Relaxed structures from a DFT study of Rh(CH3NC(CH3)NCH2)(CO)2 adsorbed on Al/Rh-terminated RhAl(110)

They can include metastable forms and reference structures, such as a clean host or a free molecule. Learned potentials proposed many of the starting structures, and made any amorphous part.

A slab (Al56C6H8N2O2Rh57), relaxed in rev-vdW-DF2 with the first 56 atoms held:
131
Lattice="14.6469 0 0 -4.8823 12.0831 0 0 0 25" pbc="T T F"
Al 3.662 0 6
Al 10.985 0 6
Rh 1.221 0.863 6
Rh 8.544 0.863 6
Al 6.103 1.726 6
Al 13.426 1.726 6
Rh 3.662 2.589 6
Rh 10.985 2.589 6
Al 1.221 3.452 6
Al 8.544 3.452 6
Rh -1.221 4.315 6
Rh 6.103 4.315 6
Al 3.662 5.178 6
Al 10.985 5.178 6
Rh 1.221 6.042 6
Rh 8.544 6.042 6
Al -1.221 6.905 6
Al 6.103 6.905 6
Rh 3.662 7.768 6
Rh 10.985 7.768 6
Al 1.221 8.631 6
Al 8.544 8.631 6
Rh -1.221 9.494 6
Rh 6.103 9.494 6
Al -3.662 10.357 6
Al 3.662 10.357 6
Rh 1.221 11.22 6
Rh 8.544 11.22 6
Al 0 0 8.114
Al 7.323 0 8.114
Rh 4.882 0.863 8.114
Rh 12.206 0.863 8.114
Al 2.441 1.726 8.114
Al 9.765 1.726 8.114
Rh 0 2.589 8.114
Rh 7.323 2.589 8.114
Al 4.882 3.452 8.114
Al 12.206 3.452 8.114
Rh 2.441 4.315 8.114
Rh 9.765 4.315 8.114
Al 0 5.178 8.114
Al 7.323 5.178 8.114
Rh -2.441 6.042 8.114
Rh 4.882 6.042 8.114
Al 2.441 6.905 8.114
Al 9.765 6.905 8.114
Rh 0 7.768 8.114
Rh 7.323 7.768 8.114
Al -2.441 8.631 8.114
Al 4.882 8.631 8.114
Rh 2.441 9.494 8.114
Rh 9.765 9.494 8.114
Al 0 10.357 8.114
Al 7.323 10.357 8.114
Rh -2.441 11.22 8.114
Rh 4.882 11.22 8.114
Al 3.678 0.013 10.237
Al 10.983 -0.001 10.227
Rh 1.246 0.839 10.191
Rh 8.538 0.857 10.181
Al 6.106 1.728 10.237
Al 13.424 1.722 10.225
Rh 3.669 2.595 10.179
Rh 10.961 2.597 10.164
Al 8.524 3.44 10.229
Al 1.221 3.457 10.231
Rh -1.23 4.332 10.184
Rh 6.106 4.317 10.181
Al 3.666 5.185 10.239
Al 10.98 5.18 10.241
Rh 1.225 6.039 10.181
Rh 8.566 6.04 10.197
Al 6.112 6.907 10.236
Rh 3.666 7.768 10.183
Rh 10.96 7.781 10.24
Al 1.225 8.626 10.236
Rh -1.234 9.517 10.198
Rh 6.099 9.496 10.18
Al 3.662 10.354 10.238
Rh 1.217 11.217 10.185
Rh 8.566 11.192 10.183
Al -1.223 6.889 10.262
Al 8.527 8.623 10.256
Al -3.662 10.352 10.263
Rh 12.193 0.845 12.22
Rh 4.893 0.872 12.241
Rh 0.015 2.593 12.226
Rh 7.318 2.587 12.245
Rh 2.447 4.322 12.243
Rh 4.901 6.044 12.244
Rh 7.324 7.745 12.248
Rh 0.047 7.752 12.245
Rh 2.447 9.491 12.246
Rh 4.881 11.218 12.241
Rh 9.807 4.252 12.278
Rh 12.186 5.893 12.303
Al -2.347 8.55 12.274
Al 14.595 0.063 12.369
Al 9.765 1.71 12.425
Al 2.443 1.785 12.4
Al 12.239 3.358 12.368
Al 4.889 3.471 12.416
Al 0.008 5.168 12.431
Al 7.353 5.174 12.384
Al 2.474 6.899 12.431
Al 4.886 8.633 12.428
Rh 9.686 9.537 12.406
Al 0.019 10.348 12.41
Al 7.283 10.359 12.41
Rh -2.437 11.318 12.379
Al 2.45 12.077 12.413
Al 9.772 6.974 12.574
N 10.748 6.214 14.149
C 9.922 4.999 14.265
Rh -2.909 9.479 14.383
C 9.714 9.514 14.404
C -2.557 11.448 14.352
H 10.395 4.192 14.834
H 8.965 5.253 14.751
C 11.59 6.509 15.215
O 2.402 0.026 15.333
N -2.656 7.731 15.446
O 9.072 9.543 15.396
H 12.188 4.455 15.51
C 12.048 5.372 16.096
H -0.727 7.658 16.342
H -1.641 5.606 16.571
C -1.749 8.01 16.564
H -1.696 9.097 16.716
H 11.314 5.161 16.89
H -2.098 7.56 17.506

A slab (Al56C6H8N2O2Rh57), relaxed in rev-vdW-DF2 with the first 56 atoms held:
131
Lattice="14.6469 0 0 -4.8823 12.0831 0 0 0 25" pbc="T T F"
Al 3.662 0 6
Al 10.985 0 6
Rh 1.221 0.863 6
Rh 8.544 0.863 6
Al 6.103 1.726 6
Al 13.426 1.726 6
Rh 3.662 2.589 6
Rh 10.985 2.589 6
Al 1.221 3.452 6
Al 8.544 3.452 6
Rh -1.221 4.315 6
Rh 6.103 4.315 6
Al 3.662 5.178 6
Al 10.985 5.178 6
Rh 1.221 6.042 6
Rh 8.544 6.042 6
Al -1.221 6.905 6
Al 6.103 6.905 6
Rh 3.662 7.768 6
Rh 10.985 7.768 6
Al 1.221 8.631 6
Al 8.544 8.631 6
Rh -1.221 9.494 6
Rh 6.103 9.494 6
Al -3.662 10.357 6
Al 3.662 10.357 6
Rh 1.221 11.22 6
Rh 8.544 11.22 6
Al 0 0 8.114
Al 7.323 0 8.114
Rh 4.882 0.863 8.114
Rh 12.206 0.863 8.114
Al 2.441 1.726 8.114
Al 9.765 1.726 8.114
Rh 0 2.589 8.114
Rh 7.323 2.589 8.114
Al 4.882 3.452 8.114
Al 12.206 3.452 8.114
Rh 2.441 4.315 8.114
Rh 9.765 4.315 8.114
Al 0 5.178 8.114
Al 7.323 5.178 8.114
Rh -2.441 6.042 8.114
Rh 4.882 6.042 8.114
Al 2.441 6.905 8.114
Al 9.765 6.905 8.114
Rh 0 7.768 8.114
Rh 7.323 7.768 8.114
Al -2.441 8.631 8.114
Al 4.882 8.631 8.114
Rh 2.441 9.494 8.114
Rh 9.765 9.494 8.114
Al 0 10.357 8.114
Al 7.323 10.357 8.114
Rh -2.441 11.22 8.114
Rh 4.882 11.22 8.114
Al 10.986 -0.001 10.23
Rh 1.225 0.868 10.194
Rh 8.546 0.858 10.166
Al 6.112 1.726 10.229
Al 13.419 1.726 10.237
Rh 3.653 2.599 10.187
Rh 10.991 2.586 10.18
Al 1.205 3.447 10.249
Al 8.562 3.451 10.235
Rh -1.226 4.319 10.185
Rh 6.127 4.343 10.181
Al 10.976 5.179 10.234
Rh 1.237 6.01 10.214
Rh 8.525 6.05 10.194
Al -1.225 6.906 10.24
Rh 3.67 7.747 10.195
Rh 10.978 7.767 10.184
Al 1.217 8.629 10.233
Al 8.551 8.633 10.237
Rh -1.229 9.499 10.18
Rh 6.122 9.489 10.173
Al -3.67 10.35 10.239
Al 3.659 10.359 10.231
Rh 8.548 11.222 10.185
Rh 1.188 11.253 10.21
Al -1.237 12.079 10.247
Al 3.668 5.199 10.265
Al 6.1 6.911 10.255
Rh 12.192 0.857 12.243
Rh -0.036 2.589 12.241
Rh 7.356 2.562 12.213
Al 4.962 3.526 12.165
Rh 9.764 4.328 12.242
Rh 12.187 6.044 12.247
Rh -0.009 7.78 12.236
Rh 2.422 9.504 12.23
Rh 9.748 9.479 12.25
Rh -2.458 11.2 12.243
Rh 4.88 11.24 12.233
Rh 4.879 6.146 12.319
Rh 7.234 7.787 12.313
Rh 4.902 0.833 12.381
Al 2.396 1.696 12.397
Al 9.777 1.735 12.419
Al 12.184 3.456 12.432
Rh 2.372 4.364 12.396
Al -0.053 5.207 12.422
Al 2.424 6.945 12.437
Al 9.728 6.897 12.398
Al -2.451 8.615 12.416
Al 4.836 8.713 12.389
Al -0.004 10.338 12.425
Al 7.307 10.355 12.435
Al 2.468 12.059 12.401
Al 9.736 12.073 12.403
Al 7.352 5.115 12.557
Rh 3.945 2.813 14.099
N 6.279 5.67 14.153
C 6.96 6.987 14.278
C 4.953 1.091 14.421
C 2.433 4.195 14.395
H 7.931 6.908 14.789
H 6.328 7.703 14.826
O 5.284 0.499 15.385
O 1.923 4.526 15.404
C 5.971 5.017 15.361
N 5.137 4.022 15.465
H 7.79 5.583 16.35
C 6.714 5.535 16.571
H 4.037 2.74 16.719
C 4.872 3.448 16.794
H 6.39 6.556 16.821
H 5.74 2.89 17.178
H 6.575 4.903 17.45
H 4.576 4.221 17.519

A slab (Al56C6H8N2O2Rh57), relaxed in rev-vdW-DF2 with the first 56 atoms held:
131
Lattice="14.6469 0 0 -4.8823 12.0831 0 0 0 25" pbc="T T F"
Al 3.662 0 6
Al 10.985 0 6
Rh 1.221 0.863 6
Rh 8.544 0.863 6
Al 6.103 1.726 6
Al 13.426 1.726 6
Rh 3.662 2.589 6
Rh 10.985 2.589 6
Al 1.221 3.452 6
Al 8.544 3.452 6
Rh -1.221 4.315 6
Rh 6.103 4.315 6
Al 3.662 5.178 6
Al 10.985 5.178 6
Rh 1.221 6.042 6
Rh 8.544 6.042 6
Al -1.221 6.905 6
Al 6.103 6.905 6
Rh 3.662 7.768 6
Rh 10.985 7.768 6
Al 1.221 8.631 6
Al 8.544 8.631 6
Rh -1.221 9.494 6
Rh 6.103 9.494 6
Al -3.662 10.357 6
Al 3.662 10.357 6
Rh 1.221 11.22 6
Rh 8.544 11.22 6
Al 0 0 8.114
Al 7.323 0 8.114
Rh 4.882 0.863 8.114
Rh 12.206 0.863 8.114
Al 2.441 1.726 8.114
Al 9.765 1.726 8.114
Rh 0 2.589 8.114
Rh 7.323 2.589 8.114
Al 4.882 3.452 8.114
Al 12.206 3.452 8.114
Rh 2.441 4.315 8.114
Rh 9.765 4.315 8.114
Al 0 5.178 8.114
Al 7.323 5.178 8.114
Rh -2.441 6.042 8.114
Rh 4.882 6.042 8.114
Al 2.441 6.905 8.114
Al 9.765 6.905 8.114
Rh 0 7.768 8.114
Rh 7.323 7.768 8.114
Al -2.441 8.631 8.114
Al 4.882 8.631 8.114
Rh 2.441 9.494 8.114
Rh 9.765 9.494 8.114
Al 0 10.357 8.114
Al 7.323 10.357 8.114
Rh -2.441 11.22 8.114
Rh 4.882 11.22 8.114
Al 10.986 -0.001 10.23
Rh 1.225 0.868 10.194
Rh 8.546 0.858 10.166
Al 6.112 1.725 10.229
Al 13.419 1.726 10.237
Rh 3.653 2.598 10.187
Rh 10.991 2.586 10.18
Al 1.205 3.447 10.249
Al 8.562 3.451 10.235
Rh -1.226 4.319 10.185
Rh 6.127 4.343 10.181
Al 10.977 5.179 10.234
Rh 1.237 6.01 10.214
Rh 8.525 6.05 10.194
Al -1.225 6.906 10.24
Rh 3.67 7.747 10.196
Rh 10.978 7.767 10.184
Al 1.217 8.629 10.233
Al 8.551 8.633 10.237
Rh -1.229 9.499 10.18
Rh 6.122 9.489 10.173
Al -3.67 10.35 10.239
Al 3.659 10.359 10.231
Rh 8.548 11.222 10.185
Rh 1.188 11.253 10.21
Al -1.237 12.079 10.247
Al 3.668 5.199 10.265
Al 6.1 6.911 10.255
Rh 12.192 0.857 12.243
Rh -0.035 2.589 12.241
Rh 7.356 2.562 12.213
Al 4.962 3.526 12.165
Rh 9.764 4.328 12.242
Rh 12.187 6.044 12.247
Rh -0.009 7.78 12.236
Rh 2.422 9.503 12.23
Rh -2.458 11.2 12.243
Rh 4.88 11.24 12.233
Rh 4.879 6.146 12.319
Rh 7.233 7.787 12.314
Rh 9.748 9.479 12.25
Rh 4.902 0.833 12.381
Al 2.396 1.696 12.397
Al 9.777 1.735 12.419
Al 12.184 3.455 12.432
Rh 2.372 4.364 12.396
Al -0.053 5.207 12.422
Al 2.425 6.945 12.437
Al 9.728 6.897 12.398
Al -2.45 8.615 12.416
Al 4.836 8.713 12.39
Al -0.004 10.338 12.425
Al 7.307 10.354 12.435
Al 2.468 12.058 12.401
Al 9.736 12.073 12.403
Al 7.353 5.115 12.555
Rh 3.945 2.812 14.099
N 6.28 5.668 14.15
C 6.959 6.987 14.278
C 4.96 1.094 14.42
C 2.431 4.191 14.395
H 7.93 6.909 14.789
H 6.325 7.699 14.828
O 5.3 0.505 15.384
O 1.919 4.52 15.403
C 5.977 5.012 15.358
N 5.136 4.023 15.465
H 7.811 5.564 16.325
C 6.738 5.513 16.564
H 4.022 2.76 16.727
C 4.873 3.449 16.795
H 6.42 6.532 16.834
H 5.734 2.871 17.167
H 6.614 4.869 17.435
H 4.603 4.225 17.526

A slab (Al56C6H8N2O2Rh57), relaxed in rev-vdW-DF2 with the first 56 atoms held:
131
Lattice="14.6469 0 0 -4.8823 12.0831 0 0 0 25" pbc="T T F"
Al 3.662 0 6
Al 10.985 0 6
Rh 1.221 0.863 6
Rh 8.544 0.863 6
Al 6.103 1.726 6
Al 13.426 1.726 6
Rh 3.662 2.589 6
Rh 10.985 2.589 6
Al 1.221 3.452 6
Al 8.544 3.452 6
Rh -1.221 4.315 6
Rh 6.103 4.315 6
Al 3.662 5.178 6
Al 10.985 5.178 6
Rh 1.221 6.042 6
Rh 8.544 6.042 6
Al -1.221 6.905 6
Al 6.103 6.905 6
Rh 3.662 7.768 6
Rh 10.985 7.768 6
Al 1.221 8.631 6
Al 8.544 8.631 6
Rh -1.221 9.494 6
Rh 6.103 9.494 6
Al -3.662 10.357 6
Al 3.662 10.357 6
Rh 1.221 11.22 6
Rh 8.544 11.22 6
Al 0 0 8.114
Al 7.323 0 8.114
Rh 4.882 0.863 8.114
Rh 12.206 0.863 8.114
Al 2.441 1.726 8.114
Al 9.765 1.726 8.114
Rh 0 2.589 8.114
Rh 7.323 2.589 8.114
Al 4.882 3.452 8.114
Al 12.206 3.452 8.114
Rh 2.441 4.315 8.114
Rh 9.765 4.315 8.114
Al 0 5.178 8.114
Al 7.323 5.178 8.114
Rh -2.441 6.042 8.114
Rh 4.882 6.042 8.114
Al 2.441 6.905 8.114
Al 9.765 6.905 8.114
Rh 0 7.768 8.114
Rh 7.323 7.768 8.114
Al -2.441 8.631 8.114
Al 4.882 8.631 8.114
Rh 2.441 9.494 8.114
Rh 9.765 9.494 8.114
Al 0 10.357 8.114
Al 7.323 10.357 8.114
Rh -2.441 11.22 8.114
Rh 4.882 11.22 8.114
Rh 8.545 11.223 10.143
Rh 1.243 0.835 10.199
Rh 8.541 0.864 10.175
Al 6.107 1.734 10.232
Al 13.429 1.72 10.224
Rh 3.667 2.587 10.177
Rh 10.978 2.586 10.168
Al 1.224 3.445 10.226
Al 8.541 3.451 10.232
Rh -1.225 4.322 10.157
Rh 6.107 4.319 10.183
Al 3.665 5.178 10.231
Rh 1.223 6.045 10.18
Rh 8.557 6.045 10.189
Al 6.1 6.901 10.238
Rh 3.661 7.765 10.181
Al 8.543 8.635 10.242
Rh -1.247 9.504 10.224
Rh 6.101 9.491 10.179
Al 3.671 10.355 10.226
Rh 1.229 11.222 10.17
Al 6.102 12.081 10.226
Al 10.998 5.176 10.262
Al -1.226 6.902 10.292
Rh 10.994 7.759 10.257
Al 1.209 8.619 10.253
Al -3.672 10.347 10.295
Al -1.221 12.08 10.255
Rh 4.904 0.892 12.236
Rh 12.187 0.854 12.23
Rh 0.01 2.58 12.221
Rh 7.325 2.59 12.246
Rh 2.463 4.306 12.236
Rh 9.748 4.281 12.234
Rh 4.873 6.034 12.245
Rh 7.305 7.756 12.229
Rh 2.492 9.492 12.233
Rh 4.875 11.224 12.237
Rh 0.024 7.735 12.288
Rh 9.583 9.612 12.3
Al 0.13 10.398 12.287
Al 7.35 0.021 12.415
Al 14.6 0.035 12.409
Al 9.756 1.708 12.424
Al 2.438 1.755 12.398
Al 12.215 3.349 12.37
Al 4.895 3.461 12.427
Al 0.076 5.142 12.375
Al 7.318 5.175 12.415
Rh -2.325 5.814 12.359
Al 2.447 6.896 12.411
Al 9.765 6.856 12.404
Al 4.896 8.623 12.423
Al 7.252 10.39 12.42
Rh -2.475 11.283 12.398
Al -2.61 8.453 12.548
N 10.648 7.648 13.981
Rh -1.199 9.674 14.106
C 9.808 8.824 14.266
N 12.062 5.951 14.493
C -2.376 11.238 14.507
H 8.853 8.538 14.737
C 11.24 6.854 14.946
H 10.322 9.568 14.891
H -1.063 4.583 14.977
C -1.954 5.03 15.434
C -0.417 8.518 15.367
O -2.854 11.86 15.381
H 12.003 4.206 15.692
O 0.058 7.766 16.112
H -1.644 5.536 16.36
C 10.928 7.058 16.396
H 10.11 7.776 16.523
H 10.646 6.107 16.87
H -2.837 7.445 16.929
